Relaxed structures: Im-3m Li(110) on Pm-3m YB6(111)

10 cells of Li(110) on 3 of YB6(111), with [1-13] along [10-1]; the film is strained by +1.9% and −0.2% in the plane and −0.8% along its normal. The learned potential PET-MAD placed the film on the substrate, for up to three pairs of terminations. DFT then relaxed up to 6 Å on each side of the interface, with the rest of the substrate held and the rest of the film rigid, and the same atoms of each slab alone.

The interface (B90Li50Y15), relaxed in r2SCAN+rVV10:
155
Lattice="5.7783 0 0 -2.8891 15.0125 0 0 0 35.84" pbc="T T F"
B 0.805 0.461 7.088
B 4.979 0.457 7.093
B 2.894 4.079 7.09
B 2.09 5.461 7.093
B 3.694 5.465 7.088
B 0.005 9.083 7.09
B -0.799 10.465 7.093
B 0.805 10.469 7.088
B 2.894 14.087 7.09
Y -0.009 3.337 7.676
Y 2.88 8.341 7.676
Y -0.009 13.345 7.676
B 2.036 1.175 7.817
B 3.747 1.173 7.818
B 2.892 2.652 7.816
B -0.853 6.179 7.817
B 0.858 6.177 7.818
B 0.003 7.656 7.816
B -2.031 11.181 7.818
B 2.036 11.183 7.817
B 2.892 12.66 7.816
B 2.888 0.673 9.273
B 2.029 2.165 9.271
B 3.75 2.163 9.273
B -0.001 5.677 9.273
B -0.86 7.169 9.271
B 0.861 7.167 9.273
B 2.888 10.681 9.273
B -2.028 12.171 9.273
B 2.029 12.173 9.271
Y 0.002 0.001 9.77
Y 2.891 5.005 9.77
Y 0.002 10.009 9.77
B 0.878 2.829 10.21
B 4.898 2.829 10.211
B -0.002 4.349 10.211
B 2.009 7.833 10.211
B 3.768 7.834 10.21
B 2.887 9.353 10.211
B -0.88 12.837 10.211
B 0.878 12.838 10.21
B -0.002 14.357 10.211
B 0.001 2.334 11.62
B 0.868 3.836 11.619
B 4.912 3.837 11.62
B 2.89 7.338 11.62
B 2.023 8.841 11.62
B 3.757 8.84 11.619
B 0.001 12.342 11.62
B -0.866 13.845 11.62
B 0.868 13.844 11.619
Y 2.889 1.668 12.074
Y 0 6.672 12.074
Y 2.889 11.676 12.074
B -0.005 1.001 12.553
B 2.019 4.504 12.562
B 3.757 4.502 12.558
B 2.888 6.009 12.566
B -0.869 9.506 12.566
B 0.871 9.506 12.562
B 0 11.011 12.565
B -2.023 14.508 12.555
B 2.021 14.506 12.554
B 0.863 0.501 13.968
B 4.898 0.494 13.968
B 2.894 3.985 13.972
B 2.021 5.499 13.989
B 3.767 5.497 13.979
B 0.011 8.993 13.982
B -0.864 10.51 13.99
B 0.883 10.511 13.98
B 2.889 14.001 13.972
Y 0.058 3.324 14.649
Y 2.952 8.314 14.672
Y -0.009 13.32 14.774
B 3.746 1.142 14.924
B 2.004 1.155 14.921
B 2.882 2.653 14.912
B -0.868 6.163 14.935
B 0.001 7.664 14.932
B 2.028 11.184 14.935
B 2.899 12.69 14.941
B 0.88 6.155 14.955
B -2.003 11.177 14.952
B 3.757 2.153 16.346
B 2.868 0.623 16.356
B 1.994 2.169 16.35
B -0.001 5.647 16.381
B -0.891 7.179 16.372
B 0.878 7.166 16.377
B 2.896 10.673 16.372
B -1.992 12.193 16.378
B 2.002 12.202 16.369
Y 5.755 0.06 16.585
Y 3.039 4.903 16.614
Y 0.141 9.921 16.612
B 4.937 2.841 17.232
B -0.033 4.264 17.249
B 2.053 7.886 17.244
B 2.87 9.298 17.247
B 0.832 2.834 17.307
B 3.73 7.859 17.331
B -0.016 14.314 17.337
B -0.833 12.847 17.353
B 0.858 12.863 17.36
Li 2.777 1.708 18.375
Li 2.877 11.745 18.39
Li -0.15 6.753 18.454
Li -0.207 1.957 19.322
Li 1.142 4.204 19.287
Li 2.682 6.942 19.27
Li 3.997 9.223 19.305
Li -1.439 14.168 19.335
Li 1.302 14.2 19.322
Li 0.042 11.758 19.35
Li 3.838 4.467 21.005
Li 1.509 9.16 21.224
Li 3.052 1.437 21.35
Li 2.417 12.161 21.375
Li 1.202 6.042 21.644
Li 5.741 0.109 21.702
Li -1.408 7.457 21.679
Li -1.008 10.575 21.775
Li 0.623 3.04 21.918
Li -0.259 13.487 21.91
Li 1.583 0.786 24.098
Li 4.761 2.287 24.098
Li 2.161 3.788 24.098
Li -0.439 5.289 24.098
Li 2.739 6.791 24.098
Li 0.139 8.292 24.098
Li 3.317 9.793 24.098
Li 0.717 11.294 24.098
Li -1.884 12.796 24.098
Li 1.294 14.297 24.098
Li -0.001 0.026 26.5
Li 3.177 1.527 26.5
Li 0.577 3.028 26.5
Li 3.755 4.529 26.5
Li 1.155 6.031 26.5
Li -1.445 7.532 26.5
Li 1.733 9.033 26.5
Li -0.867 10.534 26.5
Li 2.311 12.036 26.5
Li -0.289 13.537 26.5
Li 1.584 0.782 28.849
Li 4.762 2.283 28.849
Li 2.162 3.784 28.849
Li -0.438 5.285 28.849
Li 2.74 6.787 28.849
Li 0.14 8.288 28.849
Li 3.318 9.789 28.849
Li 0.718 11.291 28.849
Li -1.883 12.792 28.849
Li 1.295 14.293 28.849

The strained slab of Im-3m Li(110) alone (Li50), relaxed in r2SCAN+rVV10:
50
Lattice="5.7783 0 0 -2.8891 15.0125 0 0 0 23.04" pbc="T T F"
Li 1.591 0.786 6.772
Li 4.769 2.287 6.772
Li 2.169 3.788 6.772
Li -0.431 5.289 6.772
Li 2.747 6.791 6.772
Li 0.146 8.292 6.772
Li 3.325 9.793 6.772
Li 0.724 11.294 6.772
Li -1.876 12.796 6.772
Li 1.302 14.297 6.772
Li 0.005 0.032 9.12
Li 3.183 1.533 9.12
Li 0.583 3.034 9.12
Li 3.761 4.535 9.12
Li 1.161 6.037 9.12
Li -1.439 7.538 9.12
Li 1.739 9.039 9.12
Li -0.862 10.54 9.12
Li 2.317 12.041 9.12
Li -0.284 13.543 9.12
Li 1.591 0.788 11.517
Li 4.769 2.289 11.517
Li 2.169 3.79 11.517
Li -0.432 5.292 11.517
Li 2.747 6.793 11.517
Li 0.146 8.294 11.517
Li 3.324 9.795 11.517
Li 0.724 11.297 11.517
Li -1.876 12.798 11.517
Li 1.302 14.299 11.517
Li 0.007 0.028 13.919
Li 3.185 1.529 13.919
Li 0.585 3.031 13.919
Li 3.763 4.532 13.919
Li 1.163 6.033 13.919
Li -1.438 7.534 13.919
Li 1.741 9.036 13.919
Li -0.86 10.537 13.919
Li 2.318 12.038 13.919
Li -0.282 13.539 13.919
Li 1.592 0.784 16.268
Li 4.77 2.285 16.268
Li 2.17 3.787 16.268
Li -0.43 5.288 16.268
Li 2.748 6.789 16.268
Li 0.147 8.29 16.268
Li 3.325 9.792 16.268
Li 0.725 11.293 16.268
Li -1.875 12.794 16.268
Li 1.303 14.295 16.268
